Relaxed surfaces of Ag2BeSiSe4 (I-4)

Miller indices refer to the conventional cell with roughly a = 5.9 Å, c = 10.4 Å. A slab's termination, or an adsorbate's site, needn't be the most stable one. Unless it was free, the lattice is the bulk crystal's, which may come from another functional.

A (001) slab (12 Ag, 6 Be, 24 Se and 6 Si atoms), relaxed in r2SCAN+rVV10 with the first 20 atoms held:
48
Lattice="5.8846 0 0 0 11.7693 0 0 0 29.6502" pbc="T T F"
Ag 0 0 12.283
Be 2.942 2.942 12.283
Ag 0 5.885 12.283
Be 2.942 8.827 12.283
Se 4.401 1.791 13.52
Se 1.483 4.093 13.52
Se 4.401 7.676 13.52
Se 1.483 9.978 13.52
Ag 2.942 0 14.825
Si 0 2.942 14.825
Ag 2.942 5.885 14.825
Si 0 8.827 14.825
Se 1.151 1.459 16.13
Se 4.734 4.426 16.13
Se 1.151 7.343 16.13
Se 4.734 10.31 16.13
Be 0 0 17.367
Ag 2.942 2.942 17.367
Be 0 5.885 17.367
Ag 2.942 8.827 17.367
Se 1.732 4.931 8.095
Se 4.537 0.908 8.323
Se 4.49 7.09 8.285
Se 1.545 10.672 8.384
Ag 3.529 3.2 8.476
Be 0.501 0.508 9.29
Si 3.008 6.13 9.554
Ag 0.056 8.745 9.599
Si 3.092 11.586 9.722
Ag 0.108 4.087 9.761
Se 1.785 1.392 10.881
Se 3.944 4.526 11.125
Se 1.779 7.403 11.057
Se 4.213 10.201 11.091
Se 1.472 10.61 18.545
Se 4.437 1.157 18.595
Se 1.38 4.65 18.609
Se 4.32 7.028 18.706
Si 2.903 0.061 19.899
Ag 0.216 8.76 20.026
Si 2.899 5.586 20.057
Ag 5.864 2.879 20.152
Be 3.477 8.314 20.342
Se 1.933 1.458 21.343
Se 1.94 7.248 21.327
Se 3.87 10.214 21.294
Ag 0.153 11.472 21.289
Se 4.068 4.338 21.379

A (101) slab (6 Ag, 3 Be, 12 Se and 3 Si atoms), relaxed in r2SCAN+rVV10 with the first 8 atoms held:
24
Lattice="5.8846 0 0 -2.9423 5.8735 0 0 0 28.7825" pbc="T T F"
Se -1.459 3.099 12.293
Be 0 1.452 12.67
Se 1.791 5.524 13.313
Si 2.942 3.651 13.943
Se 1.459 1.946 14.286
Ag 0 5.851 15.216
Se -1.791 4.038 15.881
Ag 0 2.178 16.489
Se 1.586 0.099 7.304
Se -1.141 2.419 8.001
Be -0.259 4.396 8.248
Si 0.055 0.66 8.815
Se 1.612 4.711 9.276
Ag 3.129 2.646 10
Se 1.129 1.117 10.822
Ag 0.005 5.152 11.279
Se 4.44 0.146 17.42
Be 2.964 4.37 17.735
Se 1.814 2.551 18.435
Si 3 0.705 19.102
Se -1.359 4.756 19.334
Ag -0.232 2.46 19.981
Ag 2.757 5.624 20.805
Se 3.724 1.163 21.219

A (121) slab (10 Ag, 5 Be, 20 Se and 5 Si atoms), relaxed in r2SCAN+rVV10 with the first 14 atoms held:
40
Lattice="6.5693 0 0 1.3377 10.5178 0 0 0 26.9608" pbc="T T F"
Se 5.75 1.79 11.32
Ag 3.285 0.823 11.481
Se 5.059 5.443 11.519
Ag 2.636 4.603 12.118
Se 4.176 8.856 12.295
Si 1.987 8.384 12.755
Se 2.126 2.324 13.336
Be 6.569 1.646 13.392
Se 1.816 6.394 13.868
Ag 5.92 5.426 14.028
Se 7.695 10.047 14.067
Ag 5.271 9.207 14.665
Se 5.474 2.941 14.843
Si 3.285 2.469 15.302
Se 6.56 10.402 6.857
Se 4.686 3.536 8.262
Si 5.069 9.803 8.277
Se 4.718 7.611 8.636
Se 2.119 0.7 9.036
Be 2.85 2.741 9.011
Ag 7.368 10.504 9.317
Se 1.463 4.273 9.623
Ag 2.498 6.687 9.659
Si 5.835 3.769 10.163
Be 5.243 7.526 10.82
Se 7.372 8.288 10.797
Se 4.762 6.908 15.888
Be 2.625 6.297 15.979
Se 3.119 0.499 16.449
Se 2.216 4.098 16.513
Ag 0.39 0.017 16.565
Se 1.521 7.616 17.324
Ag 6.443 3.101 17.424
Si 5.955 7.017 17.884
Be 5.914 10.506 18.091
Ag 3.966 4.345 18.235
Se 6.252 0.958 18.891
Ag 2.738 9.427 18.937
Se 6.061 5.182 19.192
Se 5.217 8.765 19.196

A (103) slab (8 Ag, 4 Be, 16 Se and 4 Si atoms), relaxed in r2SCAN+rVV10 with the first 12 atoms held:
32
Lattice="5.8846 0 0 -2.9423 10.1861 0 0 0 25.9691" pbc="T T F"
Se 1.791 5.742 11.083
Be 2.942 7.624 11.427
Se 1.483 9.238 11.925
Ag 0 1.256 12.161
Se 4.093 3.171 12.564
Ag 0 5.074 12.896
Se -1.483 7.243 13.074
Si 0 8.892 13.63
Se 1.791 0.643 14.02
Be 2.942 2.524 14.364
Se 1.483 4.139 14.861
Ag 2.942 6.342 15.098
Se 1.213 7.407 7.127
Se 4.784 0.815 7.795
Si 2.259 8.848 8.316
Se 4.377 4.111 8.924
Be -0.262 2.351 9.105
Ag 0.009 6.268 9.159
Se -1.856 8.361 9.622
Ag 0.288 10.117 9.744
Se 1.581 2.05 10.142
Si 2.969 3.835 10.698
Se 1.202 8.336 15.475
Se 4.433 2.119 16.001
Ag -2.703 10.167 16.174
Si 0.011 3.806 16.613
Be -0.411 7.947 16.908
Se -1.098 5.819 16.971
Ag 2.451 1.307 17.601
Ag 2.797 4.729 17.998
Se -1.445 9.164 18.188
Se 0.895 3.252 18.593

A (101) slab (12 Ag, 6 Be, 24 Se and 6 Si atoms), relaxed in r2SCAN+rVV10 with the first 20 atoms held:
48
Lattice="6.5693 0 0 -1.2979 10.5228 0 0 0 29.6791" pbc="T T F"
Se 3.114 3.734 11.684
Se -0.819 8.995 11.684
Ag 0.649 2.966 12.293
Ag 3.285 8.227 12.293
Se -0.51 5.178 13.19
Se 2.126 10.439 13.19
Be 3.934 4.611 13.566
Be 0 9.873 13.566
Se 0.203 1.186 14.209
Se 2.839 6.447 14.209
Si 4.583 0.995 14.84
Si 0.649 6.257 14.84
Se 3.722 3.086 15.182
Se -0.212 8.347 15.182
Ag 1.298 2.641 16.113
Ag 3.934 7.902 16.113
Se 0.479 5.054 16.777
Se 3.114 10.316 16.777
Ag 4.583 4.286 17.386
Ag 0.649 9.547 17.386
Se 2.112 3.999 8.082
Se 4.671 9.124 8.094
Ag 3.95 2.19 8.514
Se 5.425 5.264 8.886
Se 1.409 10.348 8.873
Be 0.231 3.582 9.103
Be 2.852 8.737 9.131
Si -0.73 10.132 9.707
Si 3.324 4.983 9.768
Se 6.2 1.753 10.069
Se 2.275 6.989 10.181
Ag 3.583 1.221 11.045
Ag -0.227 6.524 11
Se 3.418 6.494 18.202
Se 0.84 1.26 18.29
Be 5.292 0.676 18.675
Be 1.356 5.903 18.728
Se 4.196 2.495 19.291
Se 0.166 7.727 19.265
Si 1.996 2.366 19.992
Si 4.547 7.431 19.994
Se 3.59 9.567 20.139
Se 1.252 4.465 20.384
Ag 5.226 4.415 20.702
Ag 1.039 9.582 20.817
Ag 6.464 0.241 21.61
Se 4.303 6.47 21.922
Se 2.053 1.361 22.031

A (112) slab (8 Ag, 4 Be, 16 Se and 4 Si atoms), relaxed in r2SCAN+rVV10 with the first 12 atoms held:
32
Lattice="6.5693 0 0 0 8.3221 0 0 0 27.3361" pbc="T T F"
Be 3.934 0 11.428
Si 0.649 2.081 11.428
Ag 3.934 4.161 11.428
Ag 0.649 6.242 11.428
Se 3.722 8.105 13.64
Se 0.479 2.316 13.696
Se 3.424 4.379 14.003
Se 0.203 6.007 14.033
Ag 1.298 0 14.648
Ag 4.583 2.081 14.648
Be 1.298 4.161 14.648
Si 4.583 6.242 14.648
Se 2.58 7.921 6.942
Se 5.499 5.888 7.403
Se 2.185 4.304 7.53
Ag 2.615 1.776 8.247
Si 3.357 6.196 8.184
Ag 0.432 7.853 8.391
Be 0.285 4.626 8.468
Se 6.317 3.931 10.433
Se 3.144 6.471 10.474
Se 6.042 0.254 10.702
Se 2.841 1.86 10.855
Se 1.122 3.986 16.813
Se 4.417 6.544 16.927
Se 0.743 0.34 17.238
Be 5.203 0.217 17.298
Se 4.008 1.939 17.319
Ag 1.831 6.377 17.304
Ag 5.239 4.135 17.518
Si 1.819 2.21 18.168
Se 1.574 2.602 20.21

A (110) slab (6 Ag, 3 Be, 12 Se and 3 Si atoms), relaxed in r2SCAN+rVV10 with the first 8 atoms held:
24
Lattice="6.5693 0 0 -1.2979 6.4398 0 0 0 25.2552" pbc="T T F"
Se 0.51 2.575 11.361
Ag 0 0 11.579
Be 2.636 3.22 11.579
Se 2.848 5.431 11.796
Se 3.455 2.268 13.424
Si 3.285 0 13.659
Ag -0.649 3.22 13.659
Se -0.203 5.825 13.894
Se 3.267 5.799 6.823
Se 0.115 2.245 7.621
Ag 2.373 3.647 7.83
Be 6.138 0.086 7.953
Ag 2.293 6.34 9.139
Se -0.341 5.518 9.325
Si -0.653 3.245 9.477
Se 3.752 2.531 9.805
Se 3.191 5.823 15.516
Be 0.048 0.093 15.722
Ag 3.127 3.153 15.929
Se 0.446 2.315 15.957
Si 5.438 3.433 17.116
Ag 2.93 0.408 17.304
Se -0.673 5.574 17.676
Se 3.879 2.563 18.428

A (231) slab (14 Ag, 7 Be, 28 Se and 7 Si atoms), relaxed in r2SCAN+rVV10 with the first 19 atoms held:
56
Lattice="6.5693 0 0 0.0398 16.6285 0 0 0 25.2774" pbc="T T F"
Si 1.987 7.797 10.826
Se 6.397 15.474 10.766
Ag 3.973 14.552 11.229
Ag 5.92 4.679 11.632
Se 1.816 5.66 11.621
Be 1.338 11.435 12.034
Se 5.474 2.099 12.056
Se 3.464 12.113 12.084
Si 3.285 1.562 12.437
Se 1.126 9.239 12.377
Ag 5.271 8.317 12.84
Ag 0.689 15.073 13.243
Se 3.154 16.053 13.232
Be 2.636 5.2 13.646
Se 4.762 5.879 13.695
Se 0.243 12.492 13.667
Se 2.424 3.004 13.989
Si 4.622 11.955 14.049
Ag 6.569 2.083 14.452
Se 1.33 4.455 6.941
Se 3.839 11.08 7.114
Se 6.008 14.165 7.29
Be 4.195 13.019 7.764
Si 6.391 3.677 8.249
Se 5.983 1.467 8.283
Ag 1.773 10.516 8.426
Se 2.832 14.485 8.761
Se 0.872 7.859 8.863
Ag 3.768 0.242 9.071
Se 4.803 5.022 9.195
Si 0.616 13.988 9.154
Ag 2.162 4.185 9.374
Be 5.518 7.065 9.467
Ag 4.431 11.072 9.626
Se 0.378 11.896 10.095
Be 6.558 0.992 10.389
Se 4.167 8.438 10.445
Se 2.13 1.743 10.48
Se 4.331 9.798 14.844
Se 1.395 6.373 15.062
Ag 1.645 9.128 15.106
Be 4.01 15.578 15.285
Se 6.177 16.267 15.326
Si 5.876 5.616 15.701
Se 3.898 13.345 15.73
Ag 1.699 11.961 15.798
Ag 3.908 2.328 15.988
Be 5.738 9.174 16.399
Se 6.004 3.6 16.655
Ag 2.974 6.994 16.84
Si 0.991 15.699 16.999
Se 3.038 16.614 17.002
Ag 5.925 12.508 17.211
Se 5.39 7.194 17.335
Se 0.7 10.197 17.399
Se 0.509 14.394 18.61
